Relaxed structures: ZrMn6AlSn5

In ZrMn6AlSn5, a fraction x of the Sn atoms was replaced by In. Every composition used one cell of 13 atoms with 5 of these sites, and the atoms and the lattice relaxed.

ZrMn6AlSn5 (P-6m2), spin-polarized, relaxed in r2SCAN (VASP):
{"group": "P-6m2", "cell": {"a": 5.537, "c": 9.023}, "sites": [["Al", "1a", 0, 0, 0], ["Mn", "6n", 0.1637, 0.3274, 0.2398], ["Sn", "1b", 0, 0, 0.5], ["Sn", "1c", "1/3", "2/3", 0], ["Sn", "1d", "1/3", "2/3", 0.5], ["Sn", "2i", "2/3", "1/3", 0.3306], ["Zr", "1e", "2/3", "1/3", 0]]}

ZrMn6AlInSn4 (P-6m2), spin-polarized, relaxed in PBEsol (VASP):
{"group": "P-6m2", "cell": {"a": 5.256, "c": 8.812}, "sites": [["Al", "1a", 0, 0, 0], ["In", "1b", 0, 0, 0.5], ["Mn", "6n", 0.1634, 0.3268, 0.24], ["Sn", "1c", "1/3", "2/3", 0], ["Sn", "1d", "1/3", "2/3", 0.5], ["Sn", "2i", "2/3", "1/3", 0.3278], ["Zr", "1e", "2/3", "1/3", 0]]}

ZrMn6AlIn3Sn2 (P-6m2), spin-polarized, relaxed in PBEsol (VASP):
{"group": "P-6m2", "cell": {"a": 5.264, "c": 8.791}, "sites": [["Al", "1a", 0, 0, 0], ["In", "1c", "1/3", "2/3", 0], ["In", "2i", "2/3", "1/3", 0.3272], ["Mn", "6n", 0.1625, 0.3251, 0.2412], ["Sn", "1b", 0, 0, 0.5], ["Sn", "1d", "1/3", "2/3", 0.5], ["Zr", "1e", "2/3", "1/3", 0]]}

ZrMn6AlIn4Sn (P-6m2), spin-polarized, relaxed in PBEsol (VASP):
{"group": "P-6m2", "cell": {"a": 5.254, "c": 8.872}, "sites": [["Al", "1a", 0, 0, 0], ["In", "1b", 0, 0, 0.5], ["In", "1c", "1/3", "2/3", 0], ["In", "2i", "2/3", "1/3", 0.3269], ["Mn", "6n", 0.1628, 0.3256, 0.2385], ["Sn", "1d", "1/3", "2/3", 0.5], ["Zr", "1e", "2/3", "1/3", 0]]}

ZrMn6AlIn5 (P-6m2), spin-polarized, relaxed in PBEsol (VASP):
{"group": "P-6m2", "cell": {"a": 5.238, "c": 8.971}, "sites": [["Al", "1a", 0, 0, 0], ["In", "1b", 0, 0, 0.5], ["In", "1c", "1/3", "2/3", 0], ["In", "1d", "1/3", "2/3", 0.5], ["In", "2i", "2/3", "1/3", 0.3265], ["Mn", "6n", 0.1627, 0.3253, 0.2356], ["Zr", "1e", "2/3", "1/3", 0]]}
